Relaxed structures from a DFT study of an interstitial N2 molecule in amorphous Ga-Zn oxide (Ga:Zn = 1:5)

They can include metastable forms and reference structures, such as a clean host or a free molecule. Learned potentials proposed many of the starting structures, and made any amorphous part.

A periodic cell (Ga12N2O78Zn60), relaxed in r2SCAN:
152
Lattice="12.4633 0 0 0 12.4633 0 0 0 12.4633" pbc="T T T"
O 7.295 3.278 0.143
O 2.224 4.401 0.136
O 7.261 7.063 0.435
O 6.431 0.025 0.601
O 3.002 11.834 0.845
O 0.211 9.17 0.942
O 5.2 9.586 0.888
Zn 0.511 4.956 0.971
O 3.254 6.971 0.986
O 4.64 2.572 1.149
Zn 11.922 7.35 1.056
Zn 7.284 9.029 1.063
Zn 2.752 2.82 1.215
O 11.887 3.424 1.229
O 10.037 7.919 1.222
Zn 10.724 9.849 1.172
Zn 7.435 1.573 1.283
Zn 4.891 11.575 1.408
Zn 9.952 3.799 1.455
Zn 10.297 0.428 1.622
Zn 6.455 6.004 1.784
Ga 4.276 8.29 1.808
Zn 1.72 0.204 2.044
O 12.223 0.607 1.98
O 9.261 2.003 2.055
Zn 1.46 9.526 2.258
O 0.453 6.339 2.43
O 10.415 11.111 2.615
Zn 2.384 6.379 2.69
O 1.972 2.025 2.792
Zn 0.035 2.414 2.791
Zn 5.409 3.039 2.893
O 10.019 5.12 2.869
O 5.556 7.507 2.863
O 7.847 9.333 2.88
Zn 9.588 7.002 2.977
O 2.882 8.535 3.001
O 6.143 4.783 3.146
O 6.9 1.694 3.163
O 1.324 11.107 3.289
O 4.709 11.442 3.361
Zn 12.021 11.882 3.566
Zn 9.513 9.784 3.753
O 3.017 5.023 3.874
Ga 6.931 8.134 3.927
Zn 5.579 0.609 3.979
Zn 8.671 1.991 3.982
O 11.287 2.738 4.195
O 8.048 6.738 4.174
Zn 12.247 6.857 4.249
O 10.76 8.132 4.163
Zn 2.941 11.245 4.309
Ga 10.495 4.371 4.475
Zn 2.722 2.107 4.581
O 4.632 2.287 4.559
Zn 4.768 5.393 4.551
Zn 7.487 4.97 4.682
Zn 3.152 8.066 4.922
O 8.866 3.692 5.146
Zn 5.436 10.531 5.054
O 1.509 7.027 5.154
O 11.926 0.158 5.381
Zn 1.764 4.98 5.391
O 2.589 0.292 5.501
O 11.565 5.428 5.539
O 6.645 9.062 5.548
O 3.626 9.855 5.518
O 8.92 0.905 5.685
O 4.606 7.021 5.662
O 9.578 10.195 5.657
O 1.461 3.065 5.757
Zn 10.181 11.975 5.763
O 5.818 12.302 5.768
Zn 12.104 2.211 5.852
O 5.992 4.464 5.896
Zn 10.539 8.346 6.098
Zn 5.604 2.631 6.305
Zn 0.976 12.278 6.512
Zn 4.131 0.304 6.7
Zn 7.42 0.201 6.798
Zn 9.102 2.614 6.841
Ga 5.747 7.901 6.771
Zn 8.185 9.553 6.923
Zn 1.204 7.22 7.054
O 11.012 3.014 7.337
O 12.003 8.18 7.347
Zn 3.161 9.904 7.399
O 4.143 2.097 7.518
O 7.25 2.083 7.502
Zn 2.203 2.556 7.488
Zn 11.791 4.908 7.469
O 1.418 5.29 7.482
Zn 5.734 5.243 7.573
O 6.892 6.754 7.592
O 9.275 8.105 7.643
O 1.379 10.888 7.777
O 7.305 11.008 7.844
O 0.948 1.177 8.028
O 4.116 11.478 8.107
O 2.391 8.278 8.206
O 5.141 8.945 8.169
N 10.527 11.006 8.192
Zn 0.644 9.339 8.523
O 4.305 5.746 8.611
Ga 5.68 10.696 8.642
Zn 11.883 2.094 8.903
Ga 2.642 5.117 8.864
Zn 10.795 7.639 8.928
N 9.917 10.483 8.937
Zn 8.169 6.962 8.972
Zn 1.992 12.184 9.059
O 11.505 5.791 9.199
Zn 3.931 7.614 9.19
Zn 7.076 2.029 9.425
O 2.521 3.359 9.363
O 10.803 0.625 9.534
Zn 4.072 2.037 9.485
O 8.846 2.888 10.038
O 12.377 8.563 10.1
O 7.479 5.483 10.202
O 3.204 0.53 10.263
O 7.857 0.391 10.426
O 5.574 2.636 10.446
O 2.326 6.126 10.424
Zn 0.512 6.763 10.415
O 9.334 7.682 10.436
O 5.675 10.86 10.484
Ga 9.47 1.253 10.613
O 12.134 3.116 10.615
Zn 11.159 4.789 10.877
Zn 1.585 3.279 11.033
O 4.693 7.603 10.964
Zn 9.36 9.476 11.036
O 0.979 11.504 10.988
Zn 11.574 12.088 10.995
Ga 8.211 4.139 11.222
Zn 6.189 6.417 11.242
Zn 5.21 9.316 11.432
Ga 7.004 11.676 11.531
Zn 0.253 9.74 11.557
Ga 2.339 0.107 11.779
O 10.809 10.463 11.778
Ga 3.34 5.861 12
O 12.18 6.109 12.049
O 7.843 10.085 12.01
O 5.019 5.086 12.134
O 10.461 0.915 12.166
Ga 5.491 3.289 12.158
O 9.634 4.863 12.173
Zn 9.167 6.825 12.238
O 1.575 1.721 12.327
Zn 12.061 2.034 12.368

A periodic cell (Ga12N2O78Zn60), relaxed in HSE06:
152
Lattice="12.4633 0 0 0 12.4633 0 0 0 12.4633" pbc="T T T"
O 7.272 3.282 0.13
O 2.186 4.384 0.137
O 7.275 7.046 0.479
O 6.426 0.02 0.602
O 2.993 11.832 0.831
O 0.233 9.17 0.931
O 5.182 9.578 0.879
Zn 0.484 4.955 0.97
O 3.28 6.921 0.98
Zn 11.943 7.356 1.047
O 4.635 2.591 1.139
Zn 7.265 9.036 1.079
Zn 2.746 2.808 1.201
O 11.875 3.417 1.235
O 10.057 7.918 1.221
Zn 10.748 9.841 1.179
Zn 7.417 1.58 1.281
Zn 4.883 11.563 1.408
Zn 9.946 3.794 1.461
Zn 10.305 0.432 1.63
Ga 4.279 8.26 1.78
Zn 1.718 0.21 2.035
O 12.225 0.605 1.99
Zn 6.596 6.063 1.95
O 9.25 1.994 2.055
Zn 1.486 9.537 2.243
O 0.457 6.337 2.426
O 10.434 11.104 2.618
Zn 2.386 6.368 2.693
O 1.973 2.026 2.788
Zn 0.034 2.409 2.79
Zn 5.401 3.046 2.885
O 10.025 5.116 2.872
O 5.568 7.559 2.863
O 7.856 9.355 2.888
Zn 9.609 7 2.972
O 2.885 8.507 2.969
O 6.888 1.703 3.157
O 6.127 4.777 3.197
O 1.343 11.108 3.277
O 4.715 11.451 3.361
Zn 12.041 11.872 3.564
Zn 9.525 9.792 3.757
O 3.011 5.025 3.898
Ga 6.932 8.174 3.936
Zn 5.574 0.619 3.987
Zn 8.654 1.995 3.979
O 7.987 6.711 4.051
O 11.296 2.743 4.2
Zn 12.255 6.859 4.25
O 10.751 8.122 4.175
Zn 2.952 11.251 4.307
Ga 10.502 4.367 4.473
Zn 2.72 2.109 4.579
O 4.63 2.294 4.559
Zn 4.755 5.372 4.6
Zn 7.471 4.964 4.723
Zn 3.167 8.071 4.9
O 8.871 3.702 5.144
O 1.515 7.042 5.149
Zn 5.432 10.539 5.068
O 11.931 0.153 5.375
Zn 1.749 4.982 5.399
O 2.592 0.292 5.499
O 11.573 5.423 5.529
O 3.626 9.857 5.512
O 4.634 7.044 5.633
O 6.657 9.068 5.558
O 8.916 0.909 5.679
O 9.592 10.206 5.656
O 1.463 3.062 5.763
Zn 10.185 11.991 5.761
O 5.822 12.309 5.767
Zn 12.107 2.216 5.857
O 5.991 4.467 5.953
Zn 10.555 8.372 6.111
Zn 5.589 2.633 6.312
Zn 0.982 12.275 6.503
Zn 4.129 0.296 6.704
Zn 7.417 0.208 6.797
Zn 9.095 2.618 6.831
Ga 5.755 7.892 6.77
Zn 8.2 9.567 6.926
Zn 1.228 7.223 7.047
O 11.004 3.022 7.336
O 12.019 8.174 7.342
Zn 3.164 9.918 7.4
O 4.133 2.086 7.515
O 7.254 2.082 7.51
Zn 2.2 2.548 7.492
Zn 11.785 4.916 7.467
O 1.41 5.294 7.488
Zn 5.791 5.241 7.648
O 6.92 6.761 7.58
O 9.286 8.12 7.653
O 1.374 10.89 7.774
O 7.32 11.017 7.847
O 0.922 1.184 8.017
O 4.144 11.464 8.094
O 2.406 8.288 8.201
O 5.17 8.939 8.164
N 10.52 11.039 8.162
Zn 0.66 9.324 8.511
O 4.279 5.769 8.552
Ga 5.697 10.69 8.635
Zn 11.856 2.095 8.9
Ga 2.642 5.12 8.86
Zn 10.802 7.651 8.93
N 9.967 10.507 8.934
Zn 8.175 6.97 8.986
Zn 1.902 12.195 9.077
O 11.487 5.794 9.198
Zn 3.949 7.618 9.188
Zn 7.092 2.001 9.433
O 2.527 3.364 9.359
O 10.794 0.627 9.549
Zn 4.062 2.01 9.478
O 8.842 2.888 10.059
O 12.387 8.561 10.094
O 3.168 0.513 10.243
O 7.463 5.494 10.217
O 7.879 0.383 10.448
O 5.574 2.56 10.444
O 2.313 6.118 10.417
Zn 0.499 6.754 10.408
O 9.332 7.689 10.448
O 5.686 10.878 10.471
Ga 9.476 1.262 10.631
O 12.126 3.116 10.613
Zn 11.147 4.788 10.874
Zn 1.577 3.267 11.019
O 4.722 7.63 10.95
O 0.959 11.508 10.983
Zn 11.548 12.076 11.008
Zn 9.339 9.475 11.06
Ga 8.196 4.147 11.224
Zn 6.173 6.407 11.31
Zn 5.214 9.34 11.422
Zn 0.246 9.738 11.547
Ga 6.998 11.681 11.534
Ga 2.331 0.097 11.768
O 10.802 10.45 11.786
O 4.95 5.027 11.978
Ga 3.302 5.817 11.99
O 12.169 6.108 12.044
O 7.816 10.081 12.015
Ga 5.476 3.27 12.129
O 10.469 0.915 12.173
O 9.621 4.857 12.172
Zn 9.171 6.822 12.244
O 1.572 1.707 12.316
Zn 12.062 2.046 12.365
